Relaxed structures from a DFT study of an O vacancy near the interface of amorphous Al2O3 on amorphous InGaZnO4

They can include metastable forms and reference structures, such as a clean host or a free molecule. Learned potentials proposed many of the starting structures, and made any amorphous part.

A reaction's end (Al52Ga20H2In20O157Zn20), relaxed in r2SCAN:
271
Lattice="11 0 0 0 11 0 0 0 25.6374" pbc="T T T"
O 7.562 9.479 0.223
O 0.271 9.914 0.241
Ga 8.286 3.757 0.339
In 2.553 3.948 0.496
Zn 6.95 0.26 0.692
Zn 3.541 0.551 0.682
O 5.71 7.179 0.688
Ga 5.678 5.287 1.093
O 8.938 5.329 1.148
In 3.56 7.502 1.077
O 1.373 7.715 1.137
In 9.398 9.081 1.057
O 5.839 3.225 1.183
In 10.924 6.141 1.187
O 3.822 5.381 1.309
O 3.076 2.212 1.649
O 9.066 2.656 1.63
O 3.334 9.82 1.59
O 0.4 0.967 1.741
Zn 10.972 2.891 1.651
Zn 1.457 9.633 1.847
O 0.909 4.473 2.194
O 5.837 0.317 2.363
O 8.778 10.609 2.445
Ga 5.805 2.145 2.605
O 9.634 7.55 2.553
O 6.353 5.501 2.899
Zn 8.453 5.791 3.039
Ga 10.353 0.295 3.08
O 4.256 7.686 3.079
Ga 2.828 2.037 3.443
Zn 8.861 2.876 3.54
O 0.388 9.725 3.508
In 4.261 9.871 3.482
O 1.038 6.711 3.731
O 7.143 2.138 3.884
O 4.581 2.695 3.92
Zn 4.944 4.691 4.024
Ga 1.283 4.866 4.002
Ga 10.728 7.978 3.991
In 7.359 10.929 4.115
O 2.913 0.37 4.151
In 6.03 7.305 4.221
O 9.372 4.533 4.313
Zn 2.865 7.104 4.298
O 1.593 2.995 4.361
O 6.041 9.356 4.388
O 10.082 1.433 4.495
O 3.159 5.169 4.606
O 7.884 6.789 4.999
Zn 1.601 10.221 5.026
O 2.931 8.847 5.11
Ga 5.663 2.4 5.545
O 8.73 10.029 5.454
Zn 0.135 2.902 5.674
O 6.082 4.233 5.697
O 10.59 8.073 5.796
O 6.463 0.818 5.904
O 0.808 4.894 5.941
O 4.97 6.869 6.028
In 8.262 4.854 6.072
In 2.746 4.067 6.442
In 9.765 0.474 6.484
In 8.582 8.183 6.53
O 4.101 2.352 6.639
O 0.824 10.72 6.734
Zn 0.197 6.497 6.784
In 3.833 8.315 6.923
Zn 2.713 0.911 7.138
O 9.809 2.537 7.063
O 1.507 2.518 7.216
Zn 5.527 5.454 7.226
O 4.111 10.38 7.332
O 9.28 6.292 7.469
O 1.715 7.656 7.605
In 6.335 10.805 7.672
O 7.003 8.787 7.76
Ga 0.796 9.272 7.905
O 8.389 0.43 8.11
O 3.98 4.565 8.09
In 8.04 2.626 8.358
O 6.055 1.918 8.64
Ga 4.353 2.687 8.583
O 10.105 9.069 8.646
In 0.189 3.03 8.807
O 4.258 8.258 9.029
O 3.316 1.119 9.132
Zn 8.342 5.519 9.054
O 6.144 5.93 9.068
Ga 3.878 10.169 9.251
O 1.962 9.713 9.351
O 10.952 1.107 9.577
O 9.322 3.852 9.595
Zn 2.213 7.561 9.561
In 6.346 8.1 9.626
O 5.708 10.372 9.79
O 1.609 3.93 10.002
In 9.341 10.92 9.955
Zn 1.65 0.485 10.127
Ga 4.689 5.267 10.145
Ga 9.965 7.918 10.151
O 8.277 7.114 10.259
O 4.42 3.416 10.361
O 0.456 6.921 10.381
Zn 6.152 1.229 10.537
H 6.617 3.622 10.498
O 8.083 1.481 10.559
O 3.237 6.394 10.672
H 6.952 3.966 11.073
Ga 2.792 3.049 11.202
O 9.761 9.384 11.313
In 1.118 5.324 11.605
O 2.163 1.414 11.698
In 9.17 2.813 11.721
O 5.476 5.921 11.833
O 3.403 9.361 11.765
Ga 4.25 7.495 11.887
O 5.915 8.481 11.947
Zn 7.567 6.319 12.018
O 5.229 1.216 12.203
O 10.953 3.616 12.26
O 8.237 4.599 12.441
Zn 5.016 10.323 12.369
O 2.782 4.288 12.542
O 10.1 1.034 12.777
Ga 0.919 1.257 13.029
Ga 9.816 8.986 13.117
O 8.322 7.779 13.241
Zn 4.367 4.934 13.332
Ga 2.312 9.105 13.277
O 3.315 7.346 13.443
O 0.562 8.279 13.403
Ga 5.92 2.058 13.645
O 0.476 5.618 13.625
O 7.777 2.197 13.715
Ga 6.699 8.456 13.762
O 5.884 3.877 13.931
O 1.558 10.742 13.869
O 6.249 10.204 14.05
Al 0.049 3.972 14.059
Al 7.771 4.067 14.052
O 0.982 2.491 14.343
Al 0.63 6.984 14.634
O 9.507 9.946 14.632
In 9.305 1.085 14.786
O 9.433 3.747 14.859
O 7.488 5.584 15.032
O 3.136 9.225 15.063
O 5.749 7.611 15.207
O 5.322 1.473 15.34
O 4.146 5.694 15.305
Al 3.668 7.503 15.279
O 10.224 7.249 15.643
Al 1.969 10.439 15.608
O 1.995 6.768 15.678
Al 6.18 10.947 15.651
O 3.08 3.402 15.823
Al 5.84 5.693 15.802
Al 1.421 2.518 16.081
O 0.674 4.267 16.067
Al 2.467 5.052 16.058
Al 8.654 6.503 16.055
Al 9.85 8.986 16.106
O 7.816 0.337 16.208
O 2.266 0.992 16.297
Al 4.603 2.763 16.399
O 8.192 8.254 16.363
O 0.509 9.666 16.355
O 10.549 1.866 16.502
Al 9.829 3.57 16.674
O 5.763 4.098 16.739
O 5.539 9.76 16.779
Al 6.518 8.223 16.921
O 8.936 5.145 17.19
O 8.081 2.81 17.255
O 3.967 7.665 17.276
O 6.653 6.39 17.354
Al 7.284 4.328 17.614
O 2.757 10.17 17.703
Al 7.898 1.152 17.775
O 2.524 5.222 17.834
Al 4.21 9.308 17.845
O 4.315 1.938 17.918
Al 2.652 1.055 18.136
O 1.558 2.584 18.054
Al 1.016 9.593 18.064
Al 2.746 6.881 18.327
O 10.332 3.518 18.499
O 10.186 9.1 18.51
O 6.489 0.53 18.648
Al 10.891 1.785 18.616
Al 1.162 4.31 18.629
O 1.383 7.954 18.551
O 6.736 8.501 18.706
O 0.878 0.206 18.823
O 9.324 0.807 18.752
O 0.124 5.754 18.882
Al 7.203 6.788 19.14
Al 9.462 5.053 19.205
O 7.465 4.751 19.325
O 8.944 6.843 19.317
Al 10.701 7.445 19.256
Al 5.127 1.52 19.469
O 4.555 9.347 19.637
Al 9.48 10.293 19.643
Al 6.383 9.97 19.791
O 3.347 0.902 19.882
O 3.459 6.742 19.943
O 1.875 4.248 20.34
O 5.95 6.395 20.348
O 0.447 1.918 20.437
O 5.993 2.808 20.458
O 7.997 10.163 20.508
Al 0.972 0.204 20.711
Al 4.842 7.768 20.744
Al 6.155 4.63 20.789
O 5.571 0.358 20.879
O 9.766 4.719 20.938
O 2.075 9.768 20.853
Al 3.763 10.489 20.944
O 0.109 7.489 20.988
Al 2.946 5.479 21.057
O 10.449 10.359 21.073
Al 1.288 3.004 21.472
O 6.196 8.78 21.466
O 4.375 4.58 21.639
Al 6.594 1.663 21.829
Al 0.049 5.795 21.804
Al 1.663 8.18 21.772
O 3.609 8.229 22.014
Al 7.586 9.619 22.14
O 1.816 6.281 22.154
O 8.264 2.346 22.261
O 7.187 4.861 22.305
Al 8.873 4.203 22.393
O 0.994 0.474 22.53
O 2.686 2.462 22.497
O 0.42 3.974 22.639
O 3.866 10.936 22.762
Al 4.136 3.376 22.921
Al 10.605 10.245 22.868
O 6.975 0.101 23.012
O 9.056 9.082 22.995
O 5.607 2.408 23.133
O 9.78 5.95 23.084
Al 2.464 0.859 23.306
O 0.76 8.858 23.277
O 5.02 6.431 23.633
Al 4.137 7.899 23.643
Al 6.576 5.753 23.721
Al 9.269 7.467 23.767
Al 5.343 10.821 23.755
Al 8.706 1.737 23.885
O 9.997 0.539 24.189
O 9.304 3.555 24.221
O 7.573 7.163 24.203
Al 0.09 3.942 24.337
O 5.347 9.115 24.264
O 4.048 3.474 24.69
O 2.816 8.04 24.77
O 2.142 0.543 24.967
Al 5.706 2.645 25.028
Al 1.032 8.391 25.018
O 6.688 4.601 25.106
O 5.191 0.811 25.237
O 7.499 1.954 25.19
O 0.974 5.16 25.225
O 10.253 7.662 25.236
Al 6.548 8.213 25.217
O 0.577 2.584 25.354
Al 0.437 0.747 25.507

A reaction's end (Al52Ga20H2In20O157Zn20), relaxed in r2SCAN:
271
Lattice="11 0 0 0 11 0 0 0 25.6374" pbc="T T T"
O 7.569 9.482 0.214
O 0.272 9.927 0.232
Ga 8.277 3.763 0.339
In 2.549 3.955 0.481
Zn 6.941 0.253 0.69
Zn 3.535 0.56 0.675
O 5.713 7.186 0.682
In 9.409 9.098 1.044
Ga 5.666 5.293 1.089
O 8.934 5.345 1.126
In 3.557 7.518 1.069
O 1.38 7.728 1.122
O 5.83 3.226 1.178
In 10.928 6.157 1.152
O 3.813 5.396 1.282
O 3.07 2.224 1.641
O 9.054 2.683 1.648
O 3.31 9.838 1.58
O 0.374 0.979 1.74
Zn 10.961 2.905 1.659
Zn 1.44 9.636 1.852
O 0.895 4.498 2.174
O 5.801 0.287 2.342
O 8.759 10.609 2.449
O 9.706 7.558 2.502
Ga 5.762 2.115 2.577
O 6.345 5.521 2.89
Zn 8.455 5.852 2.987
Ga 10.329 0.315 3.085
O 4.252 7.723 3.059
Ga 2.803 2.053 3.435
O 0.365 9.744 3.503
In 4.217 9.896 3.48
Zn 8.807 2.892 3.553
O 7.112 2.088 3.844
O 1.086 6.728 3.758
O 4.571 2.671 3.912
Zn 4.993 4.669 4.028
Ga 1.318 4.875 3.969
Ga 10.75 7.977 3.983
In 7.355 10.913 4.128
O 2.874 0.392 4.151
In 6.015 7.365 4.188
O 1.533 2.99 4.324
O 9.281 4.548 4.344
Zn 2.935 7.08 4.351
O 10.046 1.453 4.501
O 3.18 5.105 4.538
O 5.968 9.415 4.47
O 7.968 6.987 4.767
Zn 1.559 10.248 5.028
O 2.888 8.879 5.087
Ga 5.697 2.371 5.514
O 8.738 10.036 5.473
Zn 0.074 2.969 5.673
O 6.152 4.177 5.653
O 10.601 8.081 5.791
O 0.841 4.894 5.909
O 4.79 6.859 5.894
O 6.599 0.867 5.964
In 8.122 5.117 5.962
In 2.775 4.037 6.387
In 9.75 0.503 6.49
In 8.605 8.192 6.544
O 4.129 2.315 6.604
Zn 0.257 6.504 6.75
O 0.804 10.733 6.75
In 3.818 8.367 6.886
H 7.005 6.28 6.982
Zn 2.72 0.929 7.133
O 9.765 2.556 7.088
O 1.498 2.52 7.181
Zn 5.521 5.588 7.273
O 4.132 10.416 7.326
O 9.378 6.223 7.414
O 1.733 7.669 7.602
In 6.351 10.807 7.69
H 7.602 4.131 7.833
O 7.025 8.799 7.785
Ga 0.803 9.274 7.909
O 4.03 4.545 7.996
O 8.434 0.371 8.172
In 8.114 2.501 8.533
Ga 4.415 2.72 8.536
O 6.078 1.877 8.643
O 10.126 9.031 8.658
In 0.24 3.03 8.805
Zn 8.458 5.482 9.037
O 4.245 8.27 8.985
O 3.333 1.169 9.133
Ga 3.884 10.184 9.237
O 6.086 5.957 9.264
O 1.98 9.737 9.342
Zn 2.284 7.537 9.543
O 10.947 1.114 9.593
In 6.337 8.08 9.633
O 9.421 3.828 9.658
O 5.692 10.367 9.819
O 1.694 3.89 9.996
In 9.368 10.899 10.022
Zn 1.66 0.498 10.113
O 8.337 7.061 10.24
Ga 10.015 7.88 10.156
Ga 4.764 5.247 10.349
O 4.544 3.397 10.361
O 0.522 6.901 10.382
Zn 6.101 1.262 10.546
O 8.065 1.495 10.583
O 3.278 6.388 10.719
Ga 2.884 2.989 11.171
O 9.778 9.343 11.326
In 1.202 5.296 11.601
O 2.191 1.387 11.698
In 9.197 2.826 11.733
O 3.414 9.341 11.794
O 5.928 8.457 11.939
O 5.474 5.906 12.018
Zn 7.57 6.273 11.993
Ga 4.253 7.489 11.956
O 5.223 1.204 12.228
O 10.97 3.647 12.265
O 8.133 4.517 12.396
Zn 5.037 10.304 12.356
O 2.854 4.229 12.51
O 10.118 1.036 12.754
Ga 0.94 1.254 13.025
Ga 9.819 8.936 13.128
O 8.327 7.736 13.233
Ga 2.313 9.106 13.295
Zn 4.361 4.882 13.427
O 0.569 8.266 13.412
O 3.282 7.342 13.485
O 0.587 5.601 13.638
Ga 5.934 2.017 13.676
O 7.79 2.163 13.751
Ga 6.709 8.422 13.763
O 1.551 10.738 13.883
O 5.878 3.821 14.009
O 6.267 10.177 14.048
Al 0.072 3.979 14.06
Al 7.756 4.041 14.052
O 0.994 2.49 14.337
Al 0.662 6.976 14.644
O 9.507 9.923 14.624
In 9.32 1.055 14.782
O 9.443 3.782 14.837
O 7.479 5.569 15.026
O 3.143 9.229 15.082
O 5.75 7.598 15.211
O 4.141 5.689 15.331
Al 3.667 7.504 15.309
O 5.322 1.434 15.364
O 10.229 7.232 15.621
Al 1.97 10.435 15.622
O 1.997 6.773 15.73
Al 6.194 10.916 15.654
O 3.085 3.397 15.823
Al 5.841 5.682 15.818
Al 8.661 6.482 16.034
Al 1.423 2.513 16.079
O 0.678 4.26 16.072
Al 2.466 5.045 16.077
Al 9.852 8.968 16.103
O 7.83 0.305 16.213
O 2.264 0.989 16.302
Al 4.609 2.75 16.402
O 8.198 8.23 16.356
O 0.505 9.657 16.359
O 10.544 1.863 16.477
Al 9.827 3.566 16.661
O 5.757 4.091 16.764
O 5.545 9.741 16.784
Al 6.525 8.209 16.927
O 8.081 2.8 17.236
O 8.933 5.137 17.185
O 3.972 7.659 17.286
O 6.649 6.382 17.362
Al 7.287 4.314 17.619
O 2.754 10.163 17.703
Al 7.899 1.143 17.768
O 2.529 5.209 17.85
Al 4.21 9.304 17.846
O 4.307 1.933 17.923
Al 2.648 1.051 18.14
O 1.551 2.578 18.053
Al 1.013 9.585 18.07
Al 2.743 6.874 18.328
O 10.325 3.51 18.491
O 10.184 9.093 18.513
O 6.487 0.527 18.643
Al 10.889 1.783 18.623
Al 1.159 4.303 18.633
O 1.381 7.948 18.556
O 9.325 0.805 18.747
O 6.749 8.497 18.708
O 0.877 0.203 18.82
O 0.122 5.747 18.876
Al 7.207 6.781 19.141
Al 9.462 5.046 19.204
O 7.472 4.739 19.328
O 8.946 6.835 19.319
Al 10.7 7.437 19.258
Al 5.124 1.514 19.47
O 4.559 9.343 19.633
Al 9.48 10.29 19.641
Al 6.385 9.966 19.789
O 3.342 0.894 19.887
O 3.46 6.739 19.943
O 1.869 4.246 20.343
O 5.952 6.388 20.345
O 0.445 1.916 20.435
O 5.992 2.803 20.454
O 7.997 10.169 20.508
Al 0.975 0.202 20.708
Al 4.846 7.763 20.741
Al 6.155 4.625 20.787
O 2.072 9.762 20.845
O 5.57 0.352 20.877
O 9.77 4.713 20.936
Al 3.762 10.477 20.945
O 0.108 7.483 20.989
Al 2.946 5.475 21.056
O 10.45 10.359 21.069
Al 1.286 3 21.474
O 6.202 8.775 21.461
O 4.377 4.577 21.633
Al 6.596 1.66 21.825
Al 0.052 5.789 21.804
Al 1.663 8.178 21.768
O 3.614 8.239 22.006
Al 7.586 9.62 22.138
O 1.82 6.281 22.153
O 8.264 2.346 22.258
O 7.186 4.86 22.302
Al 8.873 4.202 22.39
O 0.995 0.478 22.523
O 2.687 2.462 22.492
O 0.419 3.97 22.638
O 3.865 10.935 22.761
Al 4.138 3.374 22.915
Al 10.605 10.25 22.864
O 6.976 0.103 23.009
O 9.057 9.085 22.988
O 5.609 2.407 23.128
O 9.78 5.947 23.08
Al 2.464 0.861 23.302
O 0.765 8.867 23.267
O 5.022 6.436 23.619
Al 4.143 7.907 23.634
Al 6.576 5.755 23.716
Al 9.272 7.469 23.757
Al 5.343 10.827 23.752
Al 8.702 1.74 23.884
O 9.997 0.546 24.184
O 9.298 3.558 24.22
O 7.576 7.163 24.195
Al 0.083 3.946 24.334
O 5.356 9.12 24.257
O 4.046 3.475 24.681
O 2.822 8.056 24.758
O 2.135 0.56 24.963
Al 5.705 2.65 25.023
Al 1.039 8.406 25.008
O 6.681 4.603 25.103
O 5.188 0.817 25.231
O 7.498 1.956 25.193
O 0.977 5.169 25.203
O 10.262 7.674 25.216
Al 6.554 8.215 25.21
O 0.568 2.596 25.359
Al 0.432 0.76 25.507

A reaction's end (Al52Ga20H2In20O157Zn20), relaxed in r2SCAN:
271
Lattice="11 0 0 0 11 0 0 0 25.6374" pbc="T T T"
O 7.562 9.479 0.223
O 0.271 9.914 0.241
Ga 8.286 3.757 0.339
In 2.553 3.948 0.496
Zn 6.95 0.26 0.692
Zn 3.541 0.551 0.682
O 5.71 7.179 0.688
Ga 5.678 5.287 1.093
O 8.938 5.329 1.148
In 3.561 7.502 1.077
O 1.374 7.715 1.137
In 9.398 9.081 1.057
O 5.839 3.225 1.183
In 10.924 6.141 1.187
O 3.822 5.381 1.309
O 3.076 2.212 1.649
O 9.065 2.656 1.63
O 3.334 9.82 1.59
O 0.401 0.967 1.741
Zn 10.972 2.891 1.651
Zn 1.457 9.633 1.847
O 0.909 4.473 2.194
O 5.837 0.317 2.363
O 8.778 10.609 2.445
Ga 5.805 2.145 2.605
O 9.634 7.55 2.552
O 6.353 5.501 2.898
Zn 8.453 5.791 3.039
Ga 10.353 0.295 3.08
O 4.256 7.686 3.079
Ga 2.828 2.037 3.443
Zn 8.861 2.877 3.54
O 0.388 9.725 3.508
In 4.261 9.871 3.482
O 1.038 6.711 3.731
O 7.142 2.138 3.884
O 4.581 2.695 3.92
Zn 4.944 4.691 4.023
Ga 1.283 4.866 4.002
Ga 10.727 7.978 3.991
In 7.359 10.929 4.114
O 2.912 0.37 4.151
In 6.029 7.305 4.221
O 9.372 4.534 4.313
Zn 2.864 7.105 4.297
O 1.593 2.995 4.361
O 6.041 9.356 4.388
O 10.081 1.433 4.495
O 3.159 5.169 4.606
O 7.884 6.789 4.998
Zn 1.601 10.221 5.026
O 2.931 8.847 5.11
Ga 5.663 2.4 5.545
O 8.73 10.03 5.454
Zn 0.135 2.902 5.674
O 6.082 4.233 5.697
O 10.59 8.073 5.796
O 6.464 0.819 5.904
O 0.808 4.894 5.941
O 4.971 6.869 6.028
In 8.261 4.854 6.071
In 2.746 4.067 6.441
In 9.765 0.474 6.484
In 8.582 8.183 6.529
O 4.101 2.352 6.639
O 0.824 10.72 6.734
Zn 0.197 6.497 6.784
In 3.833 8.315 6.923
Zn 2.713 0.911 7.137
O 9.81 2.537 7.063
O 1.508 2.518 7.216
Zn 5.527 5.454 7.226
O 4.111 10.38 7.332
O 9.279 6.292 7.468
O 1.715 7.656 7.605
In 6.335 10.806 7.672
O 7.003 8.787 7.759
Ga 0.797 9.272 7.905
O 8.39 0.43 8.11
O 3.98 4.565 8.09
In 8.041 2.626 8.358
O 6.055 1.918 8.64
Ga 4.353 2.687 8.583
O 10.105 9.069 8.646
In 0.19 3.031 8.807
O 4.258 8.258 9.028
O 3.316 1.119 9.132
Zn 8.342 5.519 9.054
O 6.144 5.93 9.069
Ga 3.878 10.169 9.251
O 1.963 9.713 9.351
O 10.953 1.107 9.577
O 9.322 3.853 9.595
Zn 2.214 7.562 9.561
In 6.346 8.1 9.626
O 5.708 10.373 9.79
O 1.609 3.931 10.002
In 9.341 10.92 9.955
Zn 1.651 0.485 10.127
Ga 4.689 5.267 10.146
Ga 9.965 7.919 10.151
O 8.277 7.115 10.258
O 4.42 3.416 10.361
O 0.456 6.921 10.382
Zn 6.153 1.229 10.537
H 6.617 3.622 10.496
O 8.083 1.481 10.559
O 3.237 6.394 10.672
H 6.95 3.965 11.072
Ga 2.792 3.05 11.202
O 9.761 9.384 11.313
In 1.117 5.324 11.605
O 2.163 1.415 11.698
In 9.17 2.814 11.721
O 5.477 5.92 11.833
O 3.403 9.361 11.765
Ga 4.25 7.495 11.887
O 5.916 8.481 11.947
Zn 7.566 6.319 12.018
O 5.229 1.216 12.203
O 10.953 3.616 12.26
O 8.237 4.599 12.441
Zn 5.017 10.323 12.368
O 2.781 4.289 12.542
O 10.1 1.034 12.777
Ga 0.919 1.257 13.029
Ga 9.816 8.986 13.117
O 8.322 7.779 13.24
Zn 4.367 4.934 13.332
Ga 2.312 9.106 13.277
O 3.316 7.346 13.443
O 0.562 8.28 13.403
Ga 5.92 2.058 13.645
O 0.475 5.618 13.625
O 7.777 2.197 13.714
Ga 6.699 8.456 13.762
O 5.884 3.877 13.931
O 1.558 10.742 13.87
O 6.249 10.204 14.05
Al 0.049 3.972 14.059
Al 7.771 4.067 14.052
O 0.982 2.492 14.343
Al 0.63 6.985 14.634
O 9.506 9.946 14.632
In 9.305 1.085 14.786
O 9.433 3.747 14.859
O 7.488 5.584 15.032
O 3.136 9.225 15.063
O 5.749 7.611 15.207
O 5.322 1.473 15.34
O 4.146 5.694 15.305
Al 3.668 7.503 15.279
O 10.224 7.249 15.643
Al 1.969 10.439 15.608
O 1.995 6.768 15.678
Al 6.18 10.947 15.651
O 3.08 3.402 15.823
Al 5.84 5.693 15.802
Al 1.421 2.518 16.081
O 0.674 4.267 16.066
Al 2.467 5.052 16.058
Al 8.654 6.503 16.055
Al 9.85 8.986 16.105
O 7.816 0.337 16.208
O 2.265 0.992 16.297
Al 4.603 2.763 16.399
O 8.192 8.254 16.362
O 0.508 9.666 16.356
O 10.549 1.866 16.502
Al 9.829 3.57 16.674
O 5.763 4.098 16.739
O 5.539 9.76 16.779
Al 6.518 8.223 16.921
O 8.936 5.145 17.19
O 8.081 2.81 17.255
O 3.967 7.665 17.276
O 6.653 6.39 17.355
Al 7.284 4.328 17.614
O 2.757 10.169 17.703
Al 7.898 1.152 17.775
O 2.524 5.222 17.834
Al 4.21 9.308 17.845
O 4.315 1.938 17.918
Al 2.652 1.055 18.136
O 1.557 2.584 18.054
Al 1.016 9.593 18.064
Al 2.746 6.881 18.327
O 10.332 3.518 18.499
O 10.186 9.1 18.511
O 6.489 0.53 18.648
Al 10.891 1.785 18.616
Al 1.162 4.31 18.629
O 1.383 7.954 18.551
O 6.736 8.501 18.706
O 0.879 0.206 18.823
O 9.324 0.807 18.752
O 0.124 5.754 18.882
Al 7.203 6.788 19.14
Al 9.462 5.053 19.205
O 7.465 4.75 19.326
O 8.944 6.843 19.317
Al 10.701 7.445 19.256
Al 5.127 1.52 19.469
O 4.555 9.347 19.636
Al 9.48 10.293 19.643
Al 6.383 9.97 19.791
O 3.347 0.902 19.882
O 3.459 6.742 19.943
O 1.875 4.248 20.34
O 5.95 6.395 20.348
O 0.447 1.918 20.437
O 5.993 2.808 20.458
O 7.997 10.163 20.509
Al 0.972 0.204 20.712
Al 4.842 7.768 20.744
Al 6.155 4.63 20.788
O 5.571 0.358 20.879
O 9.766 4.719 20.938
O 2.075 9.768 20.853
Al 3.763 10.489 20.944
O 0.109 7.489 20.988
Al 2.946 5.479 21.058
O 10.449 10.359 21.073
Al 1.289 3.004 21.472
O 6.196 8.78 21.466
O 4.375 4.58 21.639
Al 6.594 1.663 21.828
Al 0.049 5.795 21.804
Al 1.663 8.18 21.772
O 3.61 8.229 22.014
Al 7.586 9.619 22.14
O 1.816 6.281 22.154
O 8.264 2.346 22.261
O 7.187 4.861 22.305
Al 8.873 4.203 22.393
O 0.994 0.474 22.53
O 2.686 2.462 22.497
O 0.421 3.974 22.639
O 3.866 10.936 22.762
Al 4.137 3.376 22.921
Al 10.605 10.245 22.868
O 6.975 0.101 23.012
O 9.056 9.083 22.995
O 5.607 2.409 23.133
O 9.78 5.95 23.084
Al 2.465 0.859 23.306
O 0.76 8.858 23.277
O 5.02 6.431 23.633
Al 4.137 7.899 23.643
Al 6.576 5.753 23.721
Al 9.269 7.467 23.767
Al 5.343 10.821 23.755
Al 8.706 1.737 23.885
O 9.997 0.539 24.189
O 9.304 3.555 24.221
O 7.573 7.163 24.203
Al 0.091 3.942 24.337
O 5.348 9.115 24.264
O 4.048 3.474 24.69
O 2.816 8.04 24.77
O 2.142 0.543 24.967
Al 5.707 2.645 25.027
Al 1.032 8.391 25.018
O 6.688 4.601 25.106
O 5.191 0.811 25.237
O 7.499 1.954 25.19
O 0.974 5.16 25.225
O 10.254 7.662 25.236
Al 6.548 8.213 25.217
O 0.577 2.584 25.354
Al 0.437 0.747 25.507
